Relaxed surfaces of Sc5O (C2/c)

Miller indices refer to the conventional cell with roughly a = 8.6 Å, b = 7.7 Å, c = 8.5 Å, beta = 119.2°. A slab's termination, or an adsorbate's site, needn't be the most stable one. Unless it was free, the lattice is the bulk crystal's, which may come from another functional.

A (100) slab (4 O and 20 Sc atoms, net moment 6.5 μB), relaxed in RPBE:
24
Lattice="7.7888 0 0 0 8.5749 0 0 0 21.8956" pbc="T T F"
Sc 4.257 2.199 7.434
Sc 3.532 6.487 7.434
Sc 2.265 0.458 9.016
Sc 5.524 4.745 9.016
O 0.076 0.07 9.172
Sc 7.345 2.188 9.194
O 7.713 4.357 9.172
Sc 0.444 6.475 9.194
Sc 2.125 3.857 9.336
Sc 5.664 8.145 9.336
Sc 4.41 2.136 10.447
Sc 3.379 6.423 10.447
Sc 0.515 0.118 11.449
Sc 7.273 4.405 11.449
Sc 1.77 2.683 12.56
Sc 6.019 6.971 12.56
Sc 3.45 0.066 12.701
O 3.97 2.184 12.723
Sc 4.339 4.353 12.701
O 3.819 6.471 12.723
Sc 6.159 1.796 12.88
Sc 1.63 6.083 12.88
Sc 0.363 0.054 14.461
Sc 7.426 4.342 14.461

A (100) slab with H added as an adsorbate (1 H, 4 O and 20 Sc atoms, net moment 5.3 μB), relaxed in RPBE with the first 12 atoms held:
25
Lattice="7.7888 0 0 0 8.5749 0 0 0 21.8956" pbc="T T F"
Sc 4.257 2.199 6.184
Sc 3.532 6.487 6.184
Sc 2.265 0.458 7.766
Sc 5.524 4.745 7.766
O 0.076 0.07 7.922
Sc 7.345 2.188 7.944
O 7.713 4.357 7.922
Sc 0.444 6.475 7.944
Sc 2.125 3.857 8.086
Sc 5.664 8.145 8.086
Sc 4.41 2.136 9.197
Sc 3.379 6.423 9.197
Sc 0.518 0.112 10.201
Sc 7.265 4.414 10.191
Sc 1.767 2.729 11.339
Sc 6.003 6.981 11.293
Sc 3.433 0.071 11.447
O 3.835 6.485 11.445
O 3.987 2.172 11.457
Sc 4.344 4.35 11.462
Sc 6.164 1.792 11.633
Sc 1.658 6.023 11.634
H 2.489 4.301 12.51
Sc 0.366 0.004 13.201
Sc 7.346 4.398 13.184

A (100) slab with H added as an adsorbate (1 H, 4 O and 20 Sc atoms, net moment 6.8 μB), relaxed in RPBE with the first 12 atoms held:
25
Lattice="7.7888 0 0 0 8.5749 0 0 0 21.8956" pbc="T T F"
Sc 4.257 2.199 6.184
Sc 3.532 6.487 6.184
Sc 2.265 0.458 7.766
Sc 5.524 4.745 7.766
O 0.076 0.07 7.922
Sc 7.345 2.188 7.944
O 7.713 4.357 7.922
Sc 0.444 6.475 7.944
Sc 2.125 3.857 8.086
Sc 5.664 8.145 8.086
Sc 4.41 2.136 9.197
Sc 3.379 6.423 9.197
Sc 0.493 0.125 10.204
Sc 7.263 4.387 10.199
Sc 1.816 2.696 11.155
Sc 6.01 6.978 11.322
O 3.958 2.176 11.447
Sc 4.337 4.352 11.45
Sc 3.424 0.055 11.462
O 3.803 6.465 11.495
Sc 6.106 1.765 11.677
Sc 1.619 6.08 11.653
Sc 0.334 0.209 13.21
Sc 7.487 4.048 13.179
H 6.925 1.98 13.6

A (100) slab with OH added as an adsorbate (1 H, 5 O and 20 Sc atoms, net moment 6.5 μB), relaxed in RPBE with the first 12 atoms held:
26
Lattice="7.7888 0 0 0 8.5749 0 0 0 21.8956" pbc="T T F"
Sc 4.257 2.199 6.184
Sc 3.532 6.487 6.184
Sc 2.265 0.458 7.766
Sc 5.524 4.745 7.766
O 0.076 0.07 7.922
Sc 7.345 2.188 7.944
O 7.713 4.357 7.922
Sc 0.444 6.475 7.944
Sc 2.125 3.857 8.086
Sc 5.664 8.145 8.086
Sc 4.41 2.136 9.197
Sc 3.379 6.423 9.197
Sc 0.498 0.131 10.208
Sc 7.276 4.381 10.211
Sc 1.838 2.713 11.154
Sc 4.362 4.364 11.434
Sc 6.023 6.98 11.365
Sc 3.426 0.058 11.46
O 3.976 2.183 11.451
O 3.817 6.475 11.485
Sc 6.103 1.747 11.646
Sc 1.635 6.073 11.663
Sc 0.382 0.243 13.229
Sc 7.446 4.076 13.204
O 6.974 2.007 13.846
H 6.29 1.841 14.525

A (100) slab with OH added as an adsorbate (1 H, 5 O and 20 Sc atoms, net moment 5.2 μB), relaxed in RPBE with the first 12 atoms held:
26
Lattice="7.7888 0 0 0 8.5749 0 0 0 21.8956" pbc="T T F"
Sc 4.257 2.199 6.184
Sc 3.532 6.487 6.184
Sc 2.265 0.458 7.766
Sc 5.524 4.745 7.766
O 0.076 0.07 7.922
Sc 7.345 2.188 7.944
O 7.713 4.357 7.922
Sc 0.444 6.475 7.944
Sc 2.125 3.857 8.086
Sc 5.664 8.145 8.086
Sc 4.41 2.136 9.197
Sc 3.379 6.423 9.197
Sc 0.528 0.103 10.195
Sc 7.303 4.412 10.214
Sc 1.831 2.688 11.124
O 3.975 2.179 11.44
Sc 6.023 6.988 11.355
Sc 3.447 0.059 11.461
Sc 6.138 1.767 11.505
Sc 4.35 4.349 11.475
O 3.823 6.459 11.521
Sc 1.635 6.081 11.716
Sc 0.427 0.477 13.291
Sc 7.633 3.888 13.326
O 0.62 2.256 14.439
H 1.3 2.377 15.128

A (100) slab with OH added as an adsorbate (1 H, 5 O and 20 Sc atoms, net moment 6.9 μB), relaxed in RPBE with the first 12 atoms held:
26
Lattice="7.7888 0 0 0 8.5749 0 0 0 21.8956" pbc="T T F"
Sc 4.257 2.199 6.184
Sc 3.532 6.487 6.184
Sc 2.265 0.458 7.766
Sc 5.524 4.745 7.766
O 0.076 0.07 7.922
Sc 7.345 2.188 7.944
O 7.713 4.357 7.922
Sc 0.444 6.475 7.944
Sc 2.125 3.857 8.086
Sc 5.664 8.145 8.086
Sc 4.41 2.136 9.197
Sc 3.379 6.423 9.197
Sc 0.49 0.124 10.167
Sc 7.304 4.41 10.199
Sc 1.778 2.676 11.254
Sc 6.047 6.963 11.333
Sc 4.333 4.342 11.415
O 3.868 6.422 11.414
O 3.955 2.165 11.474
Sc 3.427 0.055 11.597
Sc 6.143 1.795 11.617
Sc 1.655 6.141 11.723
Sc 0.468 0.109 13.217
Sc 7.446 4.246 13.196
O 2.388 7.869 13.399
H 2.868 7.48 14.151

A (13-1) slab (10 O and 50 Sc atoms, net moment 14.6 μB), relaxed in r2SCAN with the first 20 atoms held:
60
Lattice="8.6406 0 0 -1.9644 11.6781 0 0 0 26.4979" pbc="T T F"
O 4.451 6.939 11.085
Sc 2.231 2.397 11.233
Sc 2.519 5.814 11.238
Sc 3.403 8.83 11.245
Sc 0.425 9.624 11.477
Sc 6.552 2.206 11.777
O 2.356 10.408 12.297
Sc 0.125 6.932 12.817
Sc 4.287 11.193 13.117
Sc 3.273 0.309 13.35
Sc 4.157 3.324 13.356
Sc 4.445 6.742 13.362
O 2.225 2.2 13.509
Sc 0.294 1.075 13.662
Sc 1.178 4.091 13.668
Sc 6.682 9.336 13.656
Sc 6.84 4.884 13.901
Sc 2.362 9.145 14.201
O 0.131 5.669 14.721
Sc 6.54 2.193 15.24
O 0.396 8.446 7.929
Sc 6.888 4.845 8.251
Sc 1.966 9.584 8.291
Sc -1.118 9.645 8.366
Sc 2.047 0.787 8.568
Sc 1.928 4.167 8.574
O 6.654 11.639 8.707
Sc 7.814 1.932 8.913
Sc 4.298 7.061 8.866
Sc 4.729 2.718 9.041
Sc 4.721 10.578 8.958
Sc 0.408 7.033 9.346
O 6.648 3.497 9.919
Sc 4.404 0.103 10.55
Sc -0.157 4.343 10.826
Sc 5.481 5.043 10.933
Sc 6.386 8.019 10.88
Sc 6.711 11.362 10.965
Sc 2.063 6.368 15.645
Sc -0.884 7.232 15.848
Sc -0.09 10.382 15.826
Sc 2.206 2.045 15.881
O 6.712 9.153 16.016
Sc 4.543 4.71 16.103
Sc 4.771 8.048 16.101
Sc 5.575 10.997 16.091
Sc 4.584 0.128 16.185
Sc -0.017 4.279 16.481
O 6.443 0.899 17.119
Sc 2.166 9.112 17.441
Sc 8.361 1.611 17.956
Sc 5.281 2.46 18.144
Sc 6.847 9.005 18.208
O 4.526 4.473 18.344
Sc 6.562 5.446 18.253
Sc 2.426 3.848 18.409
Sc 2.681 0.156 18.546
Sc 0.704 6.698 18.573
Sc 3.884 6.58 18.661
Sc 4.141 11.134 18.754

A (310) slab (10 O and 50 Sc atoms, net moment 17 μB), relaxed in r2SCAN with the first 18 atoms held:
60
Lattice="8.4603 0 0 -2.0906 12.1463 0 0 0 26.3095" pbc="T T F"
Sc 0.02 3.476 11.242
Sc 4.822 9.773 11.198
Sc -0.396 9.943 11.72
Sc 0.591 6.66 12.21
Sc 2.267 0.98 12.688
Sc 3.835 6.83 12.732
Sc 6.497 0.001 13.006
Sc 6.443 5.089 13.009
O 0.098 4.639 13.155
O 4.328 4.639 13.155
Sc 2.213 4.189 13.301
Sc 2.159 9.278 13.303
Sc 4.822 2.449 13.578
Sc 6.39 8.298 13.622
Sc -0.396 2.619 14.1
Sc -1.499 11.482 14.589
Sc 0.176 5.802 15.068
Sc 1.744 11.652 15.112
Sc 2.758 9.249 7.643
Sc 4.726 3.131 8.022
Sc -0.155 2.287 8.263
Sc 5.906 9.332 8.29
O 2.257 7.287 8.393
Sc 0.128 7.747 8.403
O 6.516 7.231 8.529
Sc 4.385 6.736 8.566
Sc 3.993 11.921 8.624
Sc 0.189 11.08 8.692
Sc 6.969 5.077 9.005
Sc 1.705 5.297 9.306
Sc 2.646 1.964 9.941
Sc 2.315 8.338 10.391
Sc 0.059 0.238 10.54
Sc 5.926 1.999 10.572
O 0.122 11.949 10.68
Sc 4.255 4.498 10.84
Sc 6.499 7.364 10.751
O 4.302 11.942 10.801
Sc 2.192 11.513 11.019
Sc 4.374 9.912 15.29
Sc 4.401 4.78 15.47
O 2.264 9.482 15.508
Sc 2.157 1.914 15.559
O 6.444 9.476 15.63
Sc 2.73 7.279 15.738
Sc 0.137 9.041 15.77
Sc 6.341 0.94 15.919
Sc 6.01 7.314 16.369
Sc 6.951 3.982 17.003
Sc 1.687 4.201 17.304
Sc 6.376 10.345 17.618
Sc 4.271 2.543 17.744
Sc 2.573 9.504 17.685
O 2.14 2.047 17.78
Sc 0.068 1.531 17.906
O 6.399 1.992 17.916
Sc 0.351 6.991 18.046
Sc 0.659 12.093 18.019
Sc 3.93 6.148 18.287
Sc 5.898 0.029 18.666

A (11-3) slab (8 O and 40 Sc atoms, net moment 13.9 μB), relaxed in r2SCAN with the first 21 atoms held:
48
Lattice="5.7693 0 0 1.1778 16.2368 0 0 0 24.7298" pbc="T T F"
Sc 1.104 3.826 10.673
Sc 5.593 10.756 10.874
Sc 3.579 14.46 11.026
Sc 3.191 1.505 11.103
Sc 0.491 6.724 11.222
O 5.414 15.778 11.366
Sc 3.391 8.595 11.51
Sc 6.46 13.814 11.629
Sc 0.302 0.859 11.706
Sc 4.058 4.563 11.858
Sc 2.778 11.493 12.059
O 4.511 10.213 12.671
Sc 6.244 8.932 13.284
Sc 4.964 15.862 13.484
Sc 1.772 3.329 13.637
Sc 2.562 6.611 13.713
Sc 5.631 11.83 13.832
O 3.607 4.647 13.976
Sc 2.761 13.701 14.121
Sc 4.653 2.684 14.24
Sc 5.442 5.965 14.316
O 1.402 16.228 7.841
Sc 2.445 14.596 8.191
Sc 0.475 5.551 8.297
Sc 4.272 9.386 8.526
Sc 1.2 1.534 8.645
Sc 5.105 12.665 8.673
O 6.048 10.653 8.782
Sc 4.126 3.377 8.989
Sc 1.309 8.711 9.142
Sc 2.193 11.616 9.102
Sc 5.646 15.892 9.146
Sc 3.357 6.342 9.449
O 5.119 5.085 10.063
Sc 3.424 9.66 14.397
Sc 0.923 0.417 14.725
O 3.881 15.346 15.281
Sc 5.649 14.071 15.901
Sc 3.416 4.633 16.159
Sc 1.104 8.699 16.199
Sc 1.956 11.661 16.181
Sc 3.686 0.828 16.369
O 2.998 9.718 16.519
Sc 0.848 2.712 16.637
Sc 3.961 7.727 16.676
Sc 4.773 10.983 16.778
Sc 2.777 14.857 17.042
Sc 0.676 5.746 17.18

A (130) slab (10 O and 50 Sc atoms, net moment 13.5 μB), relaxed in r2SCAN with the first 20 atoms held:
60
Lattice="8.4603 0 0 2.1885 11.9002 0 0 0 26.3002" pbc="T T F"
Sc 8.587 6.506 11.519
Sc 4.25 9.819 11.563
Sc 9.003 3.635 12.333
Sc 6.443 11.867 12.308
Sc 3.786 4.154 12.51
Sc 8.48 9.486 12.538
O 4.328 11.714 12.756
O 8.558 11.714 12.756
Sc 6.448 2.042 12.973
Sc 2.682 7.373 13.001
Sc 5.925 7.892 13.179
Sc 2.213 11.561 13.203
Sc 2.218 1.708 13.948
Sc 6.341 5.021 13.992
Sc 8.534 7.069 14.737
Sc 4.822 10.738 14.762
Sc 8.065 11.257 14.939
Sc 2.11 4.688 14.967
O 2.189 6.916 15.185
O 6.419 6.916 15.185
Sc 5.999 1.461 7.595
Sc 2.376 2.338 7.676
Sc 2.145 6.972 7.666
Sc 8.508 9.491 7.717
O 2.219 9.178 7.923
Sc 4.472 8.832 8.08
Sc 4.73 4.684 8.196
O 6.508 9.471 8.202
Sc 2.579 11.328 8.27
Sc 7.909 5.819 8.545
Sc 6.048 11.371 8.989
Sc 8.138 2.717 9.315
Sc 2.143 4.639 9.825
Sc 4.298 2.31 10.074
Sc 6.824 8.525 10.097
Sc 1.845 8.771 10.095
O 4.283 4.546 10.34
O 8.471 4.656 10.34
Sc 6.769 0.093 10.454
Sc 4.321 6.764 10.496
Sc 1.622 0.915 10.808
Sc 6.36 4.543 10.849
Sc 4.783 2.59 15.386
Sc 2.137 9.191 15.382
Sc 8.142 3.026 15.462
Sc 4.301 6.854 15.707
Sc 6.646 8.737 16.43
Sc 8.338 0.169 16.479
Sc 2.233 1.939 17.083
Sc 6.862 5.693 17.064
Sc 1.645 6.77 17.342
O 8.553 2.15 17.486
Sc 6.65 11.86 17.474
O 4.377 2.152 17.581
Sc 3.943 9.952 17.688
Sc 3.934 4.316 17.758
Sc 6.473 2.248 17.939
Sc 9.097 9.771 18.048
Sc 9.055 4.005 18.389
Sc 4.576 7.202 18.748

A (22-3) slab (10 O and 50 Sc atoms, net moment 5 μB), relaxed in r2SCAN with the first 23 atoms held:
60
Lattice="5.7693 0 0 -1.5259 18.858 0 0 0 25.8528" pbc="T T F"
O 0 0 10.822
Sc 4.036 1.419 10.796
Sc 0.207 17.439 10.847
Sc 4.838 4.547 11.089
Sc 0.687 10.22 11.341
Sc 1.949 3.709 11.369
Sc 2.889 12.45 11.66
O 0.904 5.605 11.945
Sc 3.161 17.617 12.231
Sc 1.12 0.989 12.55
Sc -0.142 7.5 12.521
Sc 2.739 6.663 12.802
Sc 0.074 12.629 13.044
Sc 3.54 9.79 13.095
O 1.807 11.209 13.069
Sc 0.876 15.756 13.337
Sc 4.02 2.572 13.589
Sc 3.756 14.919 13.617
Sc 0.453 4.802 13.907
O 2.711 16.814 14.193
Sc 0.725 9.969 14.479
Sc 2.927 12.199 14.797
Sc 1.665 18.71 14.769
O 1.71 2.481 7.844
Sc 3.679 14.252 7.851
Sc 0.706 4.146 8.161
Sc 0.392 15.998 8.166
Sc 3.589 2.829 8.316
Sc 3.834 6.094 8.518
Sc 1.176 9.215 8.462
O 2.511 7.693 8.806
Sc 1.365 12.55 8.905
Sc 3.214 17.76 9.087
Sc 1.059 1.146 9.215
Sc 4.29 11.427 9.172
O 3.285 13.331 9.757
Sc 1.2 6.546 10.02
Sc 3.786 8.591 10.26
Sc 2.306 15.204 10.463
Sc -0.61 14.31 10.599
Sc -1.224 17.822 15.127
Sc 1.083 2.204 15.286
O 5.13 3.598 15.345
Sc 3.399 5.026 15.338
Sc 4.22 8.111 15.549
Sc 1.308 7.227 15.685
Sc -0.195 13.838 15.894
Sc 2.355 15.886 16.122
O 0.322 9.099 16.386
Sc 4.021 2.459 16.842
Sc -0.684 10.991 16.98
Sc 0.36 4.703 17.093
Sc 2.237 9.869 17.239
O 1.064 14.728 17.364
Sc 1.411 0.619 17.7
Sc 2.415 13.211 17.679
Sc -0.282 16.29 17.721
Sc 2.816 18.339 17.833
Sc 3.181 6.456 18.007
Sc -0.043 8.148 18.295

A (221) slab (10 O and 50 Sc atoms, net moment 13.7 μB), relaxed in r2SCAN with the first 24 atoms held:
60
Lattice="5.7693 0 0 0.9913 18.5643 0 0 0 25.5747" pbc="T T F"
Sc 5.628 0.218 10.667
Sc 3.519 5.752 10.681
Sc 1.466 11.248 10.744
Sc 4.382 13.054 10.725
O 3.969 7.852 10.971
Sc 3.557 2.65 11.217
Sc 0.704 4.456 11.198
Sc 4.42 9.952 11.261
Sc 2.311 15.486 11.275
Sc 5.2 15.966 12.017
O 5.502 11.626 12.113
Sc 5.804 7.285 12.209
Sc 3.54 0.232 13.027
Sc 0.687 2.037 13.008
Sc 2.924 7.765 12.95
Sc 0.815 13.299 12.964
O 1.266 15.399 13.254
Sc 0.853 10.198 13.5
Sc 3.769 12.003 13.481
Sc 1.716 17.499 13.544
Sc 4.385 4.469 13.558
Sc 1.505 4.949 14.3
O 1.807 0.609 14.396
Sc 3.101 14.833 14.492
Sc 4.521 0.901 7.915
Sc 0.99 10.111 7.874
O 6.431 15.246 7.924
Sc 1.609 16.987 8.182
Sc 4.291 3.936 8.452
Sc 1.383 5.739 8.488
Sc 3.84 11.143 8.496
O 0.715 0.473 8.71
Sc 1.417 13.607 8.729
Sc 4.658 15.602 8.806
Sc 1.406 2.453 8.866
Sc 4.658 7.856 8.864
O 2.48 4.136 9.725
Sc 1.944 8.298 10.059
Sc 3.646 18.247 10.09
Sc 2.872 2.3 15.315
Sc 3.909 9.552 15.286
Sc 6.032 15.342 15.324
O 3.379 4.428 15.514
Sc 1.066 7.86 15.505
Sc 4.035 6.508 15.629
Sc 3.959 17.743 15.738
Sc 1.732 11.832 15.79
Sc 0.085 0.911 15.879
Sc 4.631 12.586 16.443
Sc 5.311 3.854 16.605
O 4.955 8.132 16.733
Sc 2.52 4.654 17.48
O 6.289 11.928 17.582
Sc 5.909 9.891 17.659
Sc 4.04 15.463 17.688
Sc 1.238 17.05 17.677
Sc 3.077 8.192 17.917
Sc 3.259 1.069 17.996
Sc 1.272 13.811 18
Sc 5.882 6.687 18.106

A (31-3) slab (10 O and 50 Sc atoms, net moment 8.9 μB), relaxed in r2SCAN with the first 19 atoms held:
60
Lattice="8.6406 0 0 2.2254 12.1223 0 0 0 26.5258" pbc="T T F"
Sc 1.178 5.791 11.345
Sc 2.519 8.77 11.264
Sc 8.477 0.93 12.024
Sc 6.84 6.082 12.119
O 4.451 9.567 12.072
Sc 5.498 1.22 12.799
Sc 6.382 10.364 12.879
Sc 8.765 8.178 13.106
Sc 4.457 4.167 13.197
O 8.771 5.898 13.239
Sc 4.445 7.629 13.281
Sc 8.777 3.617 13.372
Sc 2.519 1.431 13.599
Sc 3.403 10.575 13.679
O 4.451 2.228 14.406
Sc 2.062 5.713 14.359
Sc 9.065 10.865 14.454
Sc 7.724 6.004 15.134
Sc 6.382 3.026 15.214
Sc 4.685 8.719 7.694
Sc 1.911 0.98 8.229
Sc 3.695 3.838 8.349
Sc 2.449 6.787 8.585
Sc 2.081 10.297 8.639
Sc 6.801 10.562 8.563
Sc 6.268 6.131 8.679
O 6.531 8.312 8.655
Sc 9.104 4.199 8.751
Sc 7.412 1.119 8.93
O 2.316 4.831 9.717
Sc 8.422 8.066 9.769
Sc 4.499 1.188 9.999
Sc 5.513 8.522 10.551
Sc 6.595 3.429 10.741
Sc 4.144 5.664 10.74
Sc 4.356 11.401 10.698
O 6.56 1.155 10.901
Sc 2.167 2.843 10.855
Sc 8.762 10.952 11.032
Sc 0.155 0.846 15.468
O 2.36 10.636 15.588
Sc 4.46 0.362 15.675
Sc 4.762 6.137 15.743
Sc 2.296 8.374 15.73
Sc 6.75 8.957 15.658
Sc 3.395 3.3 15.928
Sc 4.394 10.593 16.498
Sc 9.113 3.716 16.726
O 6.585 6.96 16.762
Sc 10.097 10.755 17.554
Sc 8.438 7.553 17.738
O 2.355 3.504 17.812
Sc 2.58 5.714 17.774
Sc 2.19 1.221 17.899
Sc 6.478 5.004 17.889
Sc 6.704 1.463 17.964
Sc 5.2 7.934 18.152
Sc 7.001 10.842 18.33
O 8.766 11.708 18.684
Sc 4.16 3.225 18.835

A (130) slab (10 O and 50 Sc atoms, net moment 13.3 μB), relaxed in r2SCAN with the first 22 atoms held:
60
Lattice="8.4603 0 0 2.1885 11.9002 0 0 0 27.0893" pbc="T T F"
Sc 4.357 6.839 11.333
Sc 6.863 0.27 11.361
Sc 1.646 0.79 11.539
Sc 6.394 4.458 11.563
Sc 8.587 6.506 12.308
Sc 4.25 9.819 12.352
Sc 9.003 3.635 13.122
Sc 6.443 11.867 13.097
Sc 3.786 4.154 13.299
Sc 8.48 9.486 13.327
O 4.328 11.714 13.545
O 8.558 11.714 13.545
Sc 6.448 2.042 13.762
Sc 2.682 7.373 13.79
Sc 5.925 7.892 13.968
Sc 2.213 11.561 13.992
Sc 2.218 1.708 14.737
Sc 6.341 5.021 14.781
Sc 8.534 7.069 15.526
Sc 4.822 10.738 15.551
Sc 8.065 11.257 15.728
Sc 2.11 4.688 15.756
Sc 1.654 4.266 7.581
Sc 5.996 1.636 8.393
Sc 8.495 9.472 8.409
Sc 2.644 1.646 8.479
Sc 2.254 7.098 8.537
O 2.206 9.295 8.715
Sc 4.702 4.789 8.918
Sc 4.477 9.141 8.956
O 6.547 9.474 8.98
Sc 2.362 11.433 8.981
Sc 7.956 5.854 9.317
Sc 8.356 2.795 9.916
Sc 6.372 11.378 9.923
Sc 2.153 4.726 10.618
Sc 4.28 2.352 10.911
Sc 6.853 8.518 10.872
Sc 1.788 8.875 10.9
O 4.282 4.579 11.081
O 8.499 4.657 11.141
O 6.429 6.871 15.949
O 2.186 6.948 16.008
Sc 4.679 2.652 16.189
Sc 8.075 3.009 16.217
Sc 2.187 9.175 16.178
Sc 4.315 6.801 16.471
Sc 0.095 0.149 17.166
Sc 6.572 8.732 17.173
Sc 6.972 5.673 17.773
Sc 4.106 0.094 18.108
O 8.381 2.053 18.109
Sc 1.991 2.386 18.134
Sc 1.765 6.738 18.171
O 4.261 2.232 18.375
Sc 4.214 4.429 18.552
Sc 3.824 9.881 18.61
Sc 6.433 2.055 18.68
Sc 8.932 9.891 18.696
Sc 4.814 7.261 19.508

A (021) slab (8 O and 40 Sc atoms, net moment 4.6 μB), relaxed in r2SCAN with the first 18 atoms held:
48
Lattice="8.3359 0 0 0.185 8.5906 0 0 0 28.0159" pbc="T T F"
Sc 3.381 1.136 11.733
Sc 2.349 4.054 12.277
Sc 0.629 7.002 12.613
Sc 3.685 6.829 12.942
O 4.779 0.077 13.007
Sc 6.057 1.915 13.071
Sc 0.777 1.742 13.4
Sc 7.393 4.69 13.736
Sc 6.361 7.608 14.28
Sc 4.368 3.903 14.596
O 8.196 6.539 14.714
Sc 3.502 0.584 14.833
Sc 1.695 5.47 15.148
Sc 0.663 8.387 15.692
Sc 7.094 2.745 16.028
Sc 1.814 2.572 16.357
O 3.092 4.41 16.422
Sc 4.371 6.248 16.486
Sc 1.593 6.257 7.414
Sc 7.818 3.493 7.893
O 3.494 6.553 8.055
Sc 7.215 8.555 8.079
Sc 5.213 5.461 8.352
Sc 3.946 8.479 8.744
Sc 2.317 3.018 9.29
Sc 5.413 2.346 9.537
O 6.628 4.217 9.551
Sc 8.014 6 9.757
Sc 2.684 6.131 10.149
Sc 0.767 0.423 10.212
Sc 8.032 3.224 10.915
Sc 6.175 8.108 11.069
O 1.563 2.235 11.302
Sc 5.361 4.759 11.406
Sc 7.47 6.04 16.837
Sc 5.437 0.414 17.094
Sc 4.468 3.412 17.772
O 6.268 2.255 18.109
Sc 1.771 5.025 18.176
Sc 2.814 8.219 18.222
Sc 8.006 1.006 18.508
Sc 5.746 6.864 19.208
Sc 7.214 3.936 19.26
O 1.254 0.279 19.67
Sc 2.072 2.251 19.868
Sc 5.372 1.532 20.014
Sc 0.56 7.067 20.14
Sc 3.852 4.756 20.427

A (101) slab (10 O and 50 Sc atoms, net moment 5.4 μB), relaxed in r2SCAN with the first 18 atoms held:
60
Lattice="7.7012 0 0 0 14.7023 0 0 0 25.6991" pbc="T T F"
Sc 0.515 0.892 10.936
Sc 3.336 8.243 10.936
Sc 4.324 5.379 11.77
Sc 7.228 12.73 11.77
Sc 3.336 2.515 12.603
Sc 0.515 9.866 12.603
Sc 1.637 6.633 12.834
O 3.851 7.198 12.85
Sc 2.214 13.984 12.834
O 0 14.549 12.85
Sc 5.487 0.411 12.865
Sc 6.064 7.762 12.865
Sc 7.186 4.529 13.096
Sc 4.366 11.88 13.096
Sc 0.473 1.665 13.929
Sc 3.378 9.016 13.929
Sc 4.366 6.152 14.763
Sc 7.186 13.504 14.763
Sc 7.046 5.326 7.758
Sc 0.784 2.683 8.339
Sc 3.481 10.332 8.461
Sc 6.121 0.359 8.609
O 7.51 7.195 8.611
Sc 2.025 13.904 8.628
Sc 4.104 4.495 8.716
Sc 1.981 6.581 8.695
Sc 5.333 7.636 8.732
Sc 7.235 11.861 8.837
O 4.019 14.656 8.765
Sc 0.43 9.015 9.574
Sc 3.469 1.65 9.767
Sc 4.49 13.316 10.366
Sc 6.133 3.074 10.594
Sc 7.182 6.224 10.602
O 3.9 3.583 10.695
O 0.019 10.885 10.684
Sc 1.647 4.103 10.76
Sc 5.544 10.233 10.801
Sc 2.182 11.449 10.784
Sc 5.519 2.946 14.915
Sc 2.157 4.162 14.898
Sc 6.054 10.292 14.939
O 7.682 3.51 15.015
O 3.801 10.812 15.004
Sc 0.52 8.172 15.097
Sc 1.568 11.321 15.105
Sc 3.212 1.08 15.333
Sc 4.232 12.746 15.932
Sc 7.271 5.38 16.125
Sc 0.466 2.535 16.862
O 3.682 14.441 16.934
Sc 2.368 6.759 16.967
Sc 5.72 7.815 17.004
Sc 3.597 9.901 16.983
Sc 5.677 0.491 17.072
O 0.191 7.2 17.088
Sc 1.58 14.036 17.091
Sc 4.221 4.063 17.238
Sc 6.917 11.713 17.36
Sc 0.655 9.07 17.941

A (100) slab (6 O and 30 Sc atoms, net moment 9.5 μB), relaxed in r2SCAN:
36
Lattice="7.7012 0 0 0 8.4603 0 0 0 25.5559" pbc="T T F"
Sc 4.233 2.195 7.482
Sc 3.468 6.426 7.482
Sc 2.261 0.489 8.969
Sc 7.285 2.186 8.972
Sc 5.441 4.719 8.969
Sc 0.416 6.416 8.972
O 0.047 0.1 9.105
O 7.654 4.33 9.105
Sc 2.113 3.841 9.329
Sc 5.588 8.071 9.329
Sc 4.376 2.127 10.534
Sc 3.325 6.358 10.534
Sc 0.472 0.126 11.268
Sc 7.229 4.357 11.268
Sc 1.671 2.672 12.505
Sc 6.031 6.902 12.505
Sc 3.364 0.073 12.778
O 3.851 2.189 12.778
Sc 4.338 4.304 12.778
O 3.851 6.419 12.778
Sc 6.031 1.705 13.051
Sc 1.671 5.935 13.051
Sc 0.472 0.02 14.288
Sc 7.229 4.251 14.288
Sc 3.325 2.25 15.022
Sc 4.376 6.48 15.022
Sc 5.588 0.536 16.227
Sc 2.113 4.766 16.227
O 0.047 0.047 16.451
O 7.654 4.278 16.451
Sc 0.416 2.191 16.584
Sc 5.441 3.888 16.586
Sc 7.285 6.421 16.584
Sc 2.261 8.118 16.586
Sc 3.468 2.182 18.074
Sc 4.233 6.412 18.074

A (10-2) slab (10 O and 50 Sc atoms, net moment 9 μB), relaxed in r2SCAN:
60
Lattice="7.7012 0 0 0 15.0136 0 0 0 24.3506" pbc="T T F"
Sc 2.119 6.804 7.536
Sc 5.583 14.311 7.536
Sc 4.105 3.759 7.944
Sc 6.983 5.337 7.85
Sc 3.596 11.266 7.944
Sc 0.718 12.844 7.85
O 0.079 7.452 7.978
O 7.622 14.959 7.978
Sc 6.867 2.041 8.278
Sc 0.834 9.548 8.278
Sc 2.04 0.534 8.432
Sc 5.661 8.041 8.432
Sc 1.525 3.806 9.566
Sc 6.177 11.313 9.566
Sc 3.529 6.068 9.968
Sc 4.172 13.575 9.968
Sc 4.302 1.652 10.089
O 3.744 3.883 10.088
Sc 0.451 7.107 10.088
Sc 3.4 9.158 10.089
O 3.957 11.39 10.088
Sc 7.25 14.613 10.088
Sc 5.962 4.142 10.467
Sc 1.739 11.649 10.467
Sc 0.266 2.151 11.78
Sc 5.475 7.328 11.799
Sc 7.435 9.658 11.78
Sc 2.227 14.835 11.799
Sc 3.24 3.726 12.175
O 0 7.479 12.175
Sc 4.462 11.233 12.175
O 0 14.986 12.175
Sc 5.475 0.124 12.551
Sc 0.266 5.3 12.571
Sc 2.227 7.63 12.551
Sc 7.435 12.807 12.571
Sc 5.962 3.31 13.884
Sc 1.739 10.816 13.884
Sc 0.451 0.345 14.263
O 3.744 3.569 14.262
Sc 4.302 5.8 14.261
Sc 7.25 7.852 14.263
O 3.957 11.076 14.262
Sc 3.4 13.307 14.261
Sc 3.529 1.383 14.382
Sc 4.172 8.89 14.382
Sc 1.525 3.646 14.784
Sc 6.177 11.153 14.784
Sc 2.04 6.917 15.918
Sc 5.661 14.424 15.918
Sc 6.867 5.411 16.072
Sc 0.834 12.918 16.072
O 0.079 0 16.372
Sc 4.105 3.692 16.407
O 7.622 7.506 16.372
Sc 3.596 11.199 16.407
Sc 6.983 2.114 16.501
Sc 0.718 9.621 16.501
Sc 2.119 0.647 16.815
Sc 5.583 8.154 16.815
